Relaxed structures from a DFT study of the reaction Ge2H6(g) + H* → GeH3* + GeH4(g) (exchange with a surface group; the two bonds swap partners) at a surface Si atom on H-covered Si(001)-2×1, with one P atom just under the site

They can include metastable forms and reference structures, such as a clean host or a free molecule. Learned potentials proposed many of the starting structures, and made any amorphous part.

A slab (Ge2H54PSi111, net moment 1 μB), relaxed in r2SCAN+rVV10 with the first 64 atoms held:
168
Lattice="15.3748 0 0 0 15.3748 0 0 0 27.5" pbc="T T F"
H 1.922 0.789 6
H 5.766 0.789 6
H 9.609 0.789 6
H 13.453 0.789 6
H 1.922 3.055 6
H 5.766 3.055 6
H 9.609 3.055 6
H 13.453 3.055 6
H 1.922 4.633 6
H 5.766 4.633 6
H 9.609 4.633 6
H 13.453 4.633 6
H 1.922 6.899 6
H 5.766 6.899 6
H 9.609 6.899 6
H 13.453 6.899 6
H 1.922 8.476 6
H 5.766 8.476 6
H 9.609 8.476 6
H 13.453 8.476 6
H 1.922 10.742 6
H 5.766 10.742 6
H 9.609 10.742 6
H 13.453 10.742 6
H 1.922 12.32 6
H 5.766 12.32 6
H 9.609 12.32 6
H 13.453 12.32 6
H 1.922 14.586 6
H 5.766 14.586 6
H 9.609 14.586 6
H 13.453 14.586 6
Si 1.922 1.922 6.968
Si 5.766 1.922 6.968
Si 9.609 1.922 6.968
Si 13.453 1.922 6.968
Si 1.922 5.766 6.968
Si 5.766 5.766 6.968
Si 9.609 5.766 6.968
Si 13.453 5.766 6.968
Si 1.922 9.609 6.968
Si 5.766 9.609 6.968
Si 9.609 9.609 6.968
Si 13.453 9.609 6.968
Si 1.922 13.453 6.968
Si 5.766 13.453 6.968
Si 9.609 13.453 6.968
Si 13.453 13.453 6.968
Si 0 1.922 8.327
Si 3.844 1.922 8.327
Si 7.687 1.922 8.327
Si 11.531 1.922 8.327
Si 0 5.766 8.327
Si 3.844 5.766 8.327
Si 7.687 5.766 8.327
Si 11.531 5.766 8.327
Si 0 9.609 8.327
Si 3.844 9.609 8.327
Si 7.687 9.609 8.327
Si 11.531 9.609 8.327
Si 0 13.453 8.327
Si 3.844 13.453 8.327
Si 7.687 13.453 8.327
Si 11.531 13.453 8.327
Si 7.654 -0.002 9.682
Si 11.562 -0.001 9.684
Si 15.337 0 9.684
Si 3.878 3.846 9.684
Si 7.657 3.842 9.674
Si 11.564 3.846 9.683
Si 15.347 3.844 9.682
Si 3.877 7.685 9.686
Si 7.658 7.689 9.675
Si 11.563 7.685 9.685
Si 15.347 7.687 9.683
Si 3.875 11.532 9.682
Si 7.654 11.532 9.683
Si 11.561 11.533 9.682
Si 15.339 11.532 9.683
Si 3.873 15.373 9.683
Si 1.928 3.841 10.958
Si 9.601 3.82 10.953
Si 1.927 7.689 10.961
Si 9.601 7.711 10.957
Si 1.92 11.534 10.953
Si 9.606 11.545 10.955
Si 1.918 15.372 10.955
Si 9.607 15.362 10.955
Si 5.779 3.83 11.118
Si 13.455 3.836 11.114
Si 5.779 7.703 11.119
Si 13.455 7.691 11.117
Si 5.764 11.538 11.121
Si 13.449 11.538 11.12
Si 5.763 15.364 11.117
Si 13.449 15.373 11.126
Si 9.641 5.764 12.22
Si 1.918 1.918 12.268
Si 9.606 1.905 12.254
Si 1.955 5.763 12.271
Si 1.919 9.615 12.268
Si 9.605 9.629 12.255
Si 1.918 13.452 12.271
Si 9.605 13.453 12.272
Si 5.756 1.909 12.512
Si 13.447 1.922 12.524
Si 5.782 5.767 12.49
Si 13.468 5.76 12.495
Si 5.757 9.619 12.521
Si 13.447 9.615 12.514
Si 5.767 13.452 12.527
Si 13.444 13.454 12.527
Si 7.789 1.908 13.73
Si 0.121 5.758 13.75
P 7.845 5.764 13.657
Si 11.437 5.76 13.74
Si 7.791 9.625 13.741
Si 11.412 9.624 13.745
Si 0.107 1.92 13.763
Si 3.732 1.914 13.758
Si 11.405 1.915 13.754
Si 3.769 5.763 13.797
Si 0.1 9.616 13.753
Si 3.729 9.617 13.765
Si 0.104 13.453 13.763
Si 3.733 13.452 13.761
Si 7.797 13.453 13.766
Si 11.413 13.455 13.766
Si 8.442 7.674 14.84
Si 10.794 3.847 14.935
Si 8.404 3.856 14.857
Si 10.823 7.686 14.92
Si 0.716 -0.001 14.981
Si 8.403 0.008 14.972
Si 10.803 0.002 14.975
Si 0.725 3.842 14.978
Si 3.134 3.831 14.987
Si 0.697 7.687 14.96
Si 3.097 7.696 14.967
Si 0.713 11.531 14.981
Si 3.121 11.535 14.985
Si 8.408 11.528 14.978
Si 10.807 11.531 14.973
Si 3.124 15.371 14.981
H 7.775 4.073 16.191
H 7.87 7.446 16.197
H 5.71 5.907 16.333
H 11.286 7.66 16.34
H 5.803 9.374 16.318
H 0.182 0.002 16.376
H 3.661 0.003 16.374
H 7.854 0.02 16.361
H 11.345 0.014 16.366
H 3.66 3.815 16.384
H 0.192 3.852 16.373
H 11.266 3.875 16.351
H 0.178 7.68 16.36
H 3.56 7.709 16.385
H 0.182 11.523 16.377
H 3.655 11.534 16.379
H 7.862 11.521 16.367
H 11.351 11.517 16.364
Ge 5.726 6.441 17.765
Ge 5.799 8.851 17.754
H 7.062 9.357 18.446
H 4.466 5.941 18.465
H 6.948 5.86 18.472
H 4.578 9.427 18.464

A slab (Ge2H54PSi111, net moment 1 μB), relaxed in r2SCAN+rVV10 with the first 64 atoms held:
168
Lattice="15.3748 0 0 0 15.3748 0 0 0 27.5" pbc="T T F"
H 1.922 0.789 6
H 5.766 0.789 6
H 9.609 0.789 6
H 13.453 0.789 6
H 1.922 3.055 6
H 5.766 3.055 6
H 9.609 3.055 6
H 13.453 3.055 6
H 1.922 4.633 6
H 5.766 4.633 6
H 9.609 4.633 6
H 13.453 4.633 6
H 1.922 6.899 6
H 5.766 6.899 6
H 9.609 6.899 6
H 13.453 6.899 6
H 1.922 8.476 6
H 5.766 8.476 6
H 9.609 8.476 6
H 13.453 8.476 6
H 1.922 10.742 6
H 5.766 10.742 6
H 9.609 10.742 6
H 13.453 10.742 6
H 1.922 12.32 6
H 5.766 12.32 6
H 9.609 12.32 6
H 13.453 12.32 6
H 1.922 14.586 6
H 5.766 14.586 6
H 9.609 14.586 6
H 13.453 14.586 6
Si 1.922 1.922 6.968
Si 5.766 1.922 6.968
Si 9.609 1.922 6.968
Si 13.453 1.922 6.968
Si 1.922 5.766 6.968
Si 5.766 5.766 6.968
Si 9.609 5.766 6.968
Si 13.453 5.766 6.968
Si 1.922 9.609 6.968
Si 5.766 9.609 6.968
Si 9.609 9.609 6.968
Si 13.453 9.609 6.968
Si 1.922 13.453 6.968
Si 5.766 13.453 6.968
Si 9.609 13.453 6.968
Si 13.453 13.453 6.968
Si 0 1.922 8.327
Si 3.844 1.922 8.327
Si 7.687 1.922 8.327
Si 11.531 1.922 8.327
Si 0 5.766 8.327
Si 3.844 5.766 8.327
Si 7.687 5.766 8.327
Si 11.531 5.766 8.327
Si 0 9.609 8.327
Si 3.844 9.609 8.327
Si 7.687 9.609 8.327
Si 11.531 9.609 8.327
Si 0 13.453 8.327
Si 3.844 13.453 8.327
Si 7.687 13.453 8.327
Si 11.531 13.453 8.327
Si 3.871 -0.001 9.682
Si 7.652 0 9.68
Si 11.562 -0.001 9.683
Si 15.337 0 9.684
Si 3.876 3.846 9.683
Si 7.657 3.841 9.67
Si 11.567 3.846 9.683
Si 15.347 3.844 9.683
Si 3.876 7.685 9.684
Si 7.66 7.69 9.674
Si 11.566 7.686 9.686
Si 15.346 7.687 9.685
Si 3.872 11.532 9.683
Si 7.656 11.532 9.683
Si 11.562 11.531 9.686
Si 15.337 11.53 9.686
Si 9.6 3.817 10.947
Si 1.927 3.842 10.96
Si 1.926 7.69 10.961
Si 9.604 7.716 10.955
Si 1.918 11.531 10.957
Si 9.608 11.541 10.959
Si 1.917 15.373 10.955
Si 9.605 15.365 10.95
Si 13.449 -0.001 11.127
Si 5.779 3.825 11.112
Si 13.458 3.839 11.12
Si 5.78 7.705 11.113
Si 13.455 7.694 11.125
Si 5.764 11.541 11.116
Si 13.449 11.53 11.131
Si 5.761 15.365 11.113
Si 9.641 5.762 12.203
Si 1.918 1.918 12.27
Si 9.605 1.905 12.253
Si 1.955 5.765 12.272
Si 1.916 9.612 12.274
Si 9.612 9.627 12.267
Si 1.916 13.452 12.272
Si 9.599 13.457 12.263
Si 5.755 1.908 12.508
Si 13.447 1.923 12.528
Si 5.783 5.764 12.477
Si 13.474 5.764 12.504
Si 5.758 9.623 12.512
Si 13.446 9.608 12.539
Si 5.765 13.454 12.521
Si 13.446 13.454 12.526
P 7.845 5.765 13.634
Si 7.786 1.908 13.726
Si 11.427 5.757 13.728
Si 7.788 9.623 13.737
Si 0.108 1.922 13.767
Si 3.733 1.914 13.758
Si 11.403 1.916 13.755
Si 0.132 5.765 13.764
Si 3.775 5.764 13.787
Si 0.108 9.608 13.777
Si 3.735 9.616 13.759
Si 11.408 9.617 13.779
Si 0.104 13.452 13.766
Si 3.733 13.453 13.759
Si 7.793 13.456 13.759
Si 11.407 13.46 13.751
Si 8.393 3.864 14.844
Si 10.785 3.85 14.93
Si 8.397 7.663 14.851
Si 10.787 7.663 14.923
Si 0.717 -0.001 14.984
Si 8.401 0.008 14.968
Si 10.8 0 14.97
Si 0.733 3.842 14.982
Si 3.143 3.834 14.984
Si 0.736 7.685 14.986
Si 3.146 7.695 14.984
Si 0.722 11.533 14.987
Si 3.129 11.535 14.982
Si 8.395 11.532 14.972
Si 10.792 11.55 14.967
Si 3.125 15.371 14.981
H 7.751 4.09 16.171
H 7.759 7.43 16.18
H 11.254 3.886 16.347
H 11.267 7.572 16.333
H 0.185 0.002 16.379
H 3.664 0.001 16.374
H 7.85 0.02 16.356
H 11.343 0.006 16.362
H 3.677 3.827 16.378
H 0.206 3.851 16.379
H 0.216 7.668 16.385
H 3.681 7.701 16.378
H 0.2 11.536 16.386
H 3.669 11.531 16.374
H 7.845 11.527 16.36
H 11.33 11.6 16.358
H 13.28 9.488 16.468
H 9.8 9.641 17.475
Ge 13.05 9.792 17.948
H 13.383 11.26 18.19
Ge 10.78 9.337 18.606
H 14.013 8.935 18.765
H 10.614 7.871 18.993
H 10.409 10.201 19.807

A slab (Ge2H54PSi111, net moment 1 μB), relaxed in r2SCAN+rVV10 with the first 64 atoms held:
168
Lattice="15.3748 0 0 0 15.3748 0 0 0 27.5" pbc="T T F"
H 1.922 0.789 6
H 5.766 0.789 6
H 9.609 0.789 6
H 13.453 0.789 6
H 1.922 3.055 6
H 5.766 3.055 6
H 9.609 3.055 6
H 13.453 3.055 6
H 1.922 4.633 6
H 5.766 4.633 6
H 9.609 4.633 6
H 13.453 4.633 6
H 1.922 6.899 6
H 5.766 6.899 6
H 9.609 6.899 6
H 13.453 6.899 6
H 1.922 8.476 6
H 5.766 8.476 6
H 9.609 8.476 6
H 13.453 8.476 6
H 1.922 10.742 6
H 5.766 10.742 6
H 9.609 10.742 6
H 13.453 10.742 6
H 1.922 12.32 6
H 5.766 12.32 6
H 9.609 12.32 6
H 13.453 12.32 6
H 1.922 14.586 6
H 5.766 14.586 6
H 9.609 14.586 6
H 13.453 14.586 6
Si 1.922 1.922 6.968
Si 5.766 1.922 6.968
Si 9.609 1.922 6.968
Si 13.453 1.922 6.968
Si 1.922 5.766 6.968
Si 5.766 5.766 6.968
Si 9.609 5.766 6.968
Si 13.453 5.766 6.968
Si 1.922 9.609 6.968
Si 5.766 9.609 6.968
Si 9.609 9.609 6.968
Si 13.453 9.609 6.968
Si 1.922 13.453 6.968
Si 5.766 13.453 6.968
Si 9.609 13.453 6.968
Si 13.453 13.453 6.968
Si 0 1.922 8.327
Si 3.844 1.922 8.327
Si 7.687 1.922 8.327
Si 11.531 1.922 8.327
Si 0 5.766 8.327
Si 3.844 5.766 8.327
Si 7.687 5.766 8.327
Si 11.531 5.766 8.327
Si 0 9.609 8.327
Si 3.844 9.609 8.327
Si 7.687 9.609 8.327
Si 11.531 9.609 8.327
Si 0 13.453 8.327
Si 3.844 13.453 8.327
Si 7.687 13.453 8.327
Si 11.531 13.453 8.327
Si 3.871 -0.001 9.682
Si 7.654 -0.001 9.681
Si 11.562 -0.001 9.684
Si 15.337 0 9.685
Si 3.877 3.846 9.683
Si 7.659 3.842 9.673
Si 11.566 3.846 9.684
Si 15.346 3.844 9.684
Si 3.876 7.685 9.683
Si 7.658 7.689 9.672
Si 11.566 7.684 9.684
Si 15.346 7.687 9.684
Si 3.873 11.532 9.682
Si 7.656 11.533 9.682
Si 11.562 11.532 9.685
Si 15.337 11.531 9.686
Si 1.928 3.842 10.959
Si 9.603 3.82 10.953
Si 1.926 7.689 10.959
Si 9.603 7.709 10.951
Si 1.919 11.532 10.955
Si 9.607 11.544 10.957
Si 1.917 15.373 10.955
Si 9.607 15.364 10.953
Si 13.448 -0.001 11.128
Si 5.78 3.827 11.113
Si 13.456 3.84 11.122
Si 5.779 7.703 11.112
Si 13.455 7.691 11.122
Si 5.764 11.541 11.115
Si 13.449 11.533 11.129
Si 5.762 15.365 11.114
Si 9.644 5.765 12.216
Si 1.918 1.919 12.27
Si 9.607 1.905 12.254
Si 1.956 5.765 12.271
Si 1.918 9.612 12.27
Si 9.607 9.623 12.253
Si 1.917 13.453 12.271
Si 9.604 13.456 12.269
Si 5.756 1.908 12.509
Si 13.446 1.923 12.529
Si 5.784 5.765 12.479
Si 13.47 5.766 12.509
Si 5.756 9.622 12.509
Si 13.446 9.607 12.529
Si 5.766 13.454 12.522
Si 13.443 13.454 12.53
P 7.844 5.768 13.642
Si 7.788 1.907 13.728
Si 11.429 5.765 13.748
Si 7.788 9.62 13.727
Si 0.108 1.922 13.766
Si 3.734 1.915 13.757
Si 11.402 1.914 13.757
Si 0.131 5.765 13.762
Si 3.775 5.765 13.787
Si 0.108 9.609 13.766
Si 3.734 9.616 13.757
Si 11.402 9.613 13.757
Si 0.104 13.453 13.764
Si 3.733 13.453 13.759
Si 7.794 13.458 13.76
Si 11.409 13.456 13.767
Si 8.395 3.861 14.849
Si 10.785 3.848 14.936
Si 8.399 7.67 14.857
Si 10.79 7.68 14.94
Si 0.717 -0.001 14.983
Si 8.4 0.009 14.974
Si 10.799 0.002 14.98
Si 0.733 3.843 14.981
Si 3.143 3.835 14.983
Si 0.733 7.688 14.981
Si 3.143 7.696 14.983
Si 0.717 11.532 14.982
Si 3.126 11.534 14.981
Si 8.395 11.526 14.96
Si 10.797 11.531 14.968
Si 3.126 15.371 14.981
H 7.752 4.086 16.176
H 7.755 7.442 16.183
H 7.81 11.515 16.333
H 0.185 0.001 16.378
H 3.664 0.002 16.373
H 7.842 0.025 16.359
H 11.344 0.016 16.37
H 3.676 3.827 16.378
H 0.205 3.851 16.378
H 11.253 3.875 16.353
H 11.27 7.644 16.353
H 0.205 7.679 16.377
H 3.676 7.704 16.378
H 0.185 11.529 16.378
H 3.664 11.53 16.374
H 11.36 11.521 16.351
H 9.633 9.589 17.403
H 9.426 13.313 17.614
Ge 9.186 10.228 18.717
H 7.67 10.1 18.815
Ge 9.857 12.531 18.851
H 11.372 12.639 18.987
H 9.813 9.441 19.866
H 9.215 13.174 20.077

A slab (GeH50PSi111, net moment 1 μB), relaxed in r2SCAN+rVV10 with the first 64 atoms held:
163
Lattice="15.3748 0 0 0 15.3748 0 0 0 27.5" pbc="T T F"
H 1.922 0.789 6
H 5.766 0.789 6
H 9.609 0.789 6
H 13.453 0.789 6
H 1.922 3.055 6
H 5.766 3.055 6
H 9.609 3.055 6
H 13.453 3.055 6
H 1.922 4.633 6
H 5.766 4.633 6
H 9.609 4.633 6
H 13.453 4.633 6
H 1.922 6.899 6
H 5.766 6.899 6
H 9.609 6.899 6
H 13.453 6.899 6
H 1.922 8.476 6
H 5.766 8.476 6
H 9.609 8.476 6
H 13.453 8.476 6
H 1.922 10.742 6
H 5.766 10.742 6
H 9.609 10.742 6
H 13.453 10.742 6
H 1.922 12.32 6
H 5.766 12.32 6
H 9.609 12.32 6
H 13.453 12.32 6
H 1.922 14.586 6
H 5.766 14.586 6
H 9.609 14.586 6
H 13.453 14.586 6
Si 1.922 1.922 6.968
Si 5.766 1.922 6.968
Si 9.609 1.922 6.968
Si 13.453 1.922 6.968
Si 1.922 5.766 6.968
Si 5.766 5.766 6.968
Si 9.609 5.766 6.968
Si 13.453 5.766 6.968
Si 1.922 9.609 6.968
Si 5.766 9.609 6.968
Si 9.609 9.609 6.968
Si 13.453 9.609 6.968
Si 1.922 13.453 6.968
Si 5.766 13.453 6.968
Si 9.609 13.453 6.968
Si 13.453 13.453 6.968
Si 0 1.922 8.327
Si 3.844 1.922 8.327
Si 7.687 1.922 8.327
Si 11.531 1.922 8.327
Si 0 5.766 8.327
Si 3.844 5.766 8.327
Si 7.687 5.766 8.327
Si 11.531 5.766 8.327
Si 0 9.609 8.327
Si 3.844 9.609 8.327
Si 7.687 9.609 8.327
Si 11.531 9.609 8.327
Si 0 13.453 8.327
Si 3.844 13.453 8.327
Si 7.687 13.453 8.327
Si 11.531 13.453 8.327
Si 11.562 -0.002 9.684
Si 15.337 0 9.685
Si 3.877 3.846 9.683
Si 7.659 3.842 9.673
Si 11.567 3.846 9.683
Si 15.347 3.845 9.685
Si 3.876 7.685 9.684
Si 7.658 7.689 9.673
Si 11.566 7.684 9.684
Si 15.346 7.686 9.684
Si 3.873 11.533 9.681
Si 7.655 11.533 9.682
Si 11.563 11.533 9.683
Si 15.337 11.531 9.685
Si 3.871 15.373 9.682
Si 7.655 15.373 9.682
Si 1.917 -0.001 10.955
Si 1.928 3.843 10.961
Si 9.604 3.82 10.951
Si 1.927 7.689 10.961
Si 9.603 7.71 10.952
Si 1.919 11.533 10.955
Si 9.608 11.544 10.954
Si 9.607 15.361 10.955
Si 5.779 3.828 11.113
Si 13.455 3.842 11.123
Si 5.778 7.702 11.113
Si 13.455 7.69 11.122
Si 5.762 11.542 11.115
Si 13.448 11.533 11.128
Si 5.762 15.363 11.115
Si 13.448 15.373 11.129
Si 9.646 5.764 12.216
Si 1.919 1.919 12.27
Si 9.607 1.904 12.253
Si 1.958 5.766 12.275
Si 1.918 9.613 12.27
Si 9.607 9.627 12.251
Si 1.917 13.453 12.271
Si 9.603 13.452 12.273
Si 5.755 1.908 12.508
Si 13.447 1.924 12.529
Si 5.783 5.765 12.48
Si 13.467 5.766 12.511
Si 5.755 9.622 12.509
Si 13.444 9.608 12.528
Si 5.766 13.452 12.524
Si 13.443 13.453 12.53
P 7.846 5.763 13.637
Si 7.787 1.904 13.725
Si 7.79 9.62 13.722
Si 0.109 1.923 13.767
Si 3.734 1.916 13.758
Si 11.403 1.915 13.757
Si 0.129 5.765 13.762
Si 3.776 5.768 13.795
Si 11.426 5.766 13.755
Si 0.106 9.611 13.764
Si 3.732 9.617 13.758
Si 11.4 9.615 13.757
Si 7.793 13.45 13.766
Si 0.104 13.453 13.764
Si 3.733 13.453 13.76
Si 11.41 13.452 13.77
Si 8.395 3.857 14.844
Si 10.785 3.846 14.939
Si 8.382 7.669 14.865
Si 10.775 7.687 14.939
Si 0.717 -0.001 14.983
Si 8.4 0.006 14.971
Si 10.8 0.002 14.976
Si 0.733 3.844 14.982
Si 3.144 3.835 14.986
Si 0.726 7.689 14.978
Si 3.134 7.7 14.986
Si 0.716 11.532 14.982
Si 3.125 11.535 14.982
Si 8.396 11.517 14.971
Si 10.796 11.527 14.977
Si 3.125 15.372 14.981
H 7.751 4.079 16.171
H 0.185 0.002 16.378
H 3.663 0.002 16.374
H 7.848 0.022 16.358
H 11.34 0.014 16.368
H 3.676 3.825 16.382
H 0.204 3.852 16.379
H 11.249 3.872 16.357
H 0.199 7.681 16.375
H 3.65 7.718 16.386
H 11.242 7.66 16.357
H 0.184 11.529 16.377
H 3.663 11.529 16.374
H 7.843 11.504 16.358
H 11.336 11.515 16.369
H 6.016 6.501 16.708
Ge 7.288 7.316 16.948
H 6.903 8.652 17.575
H 8.172 6.547 17.925
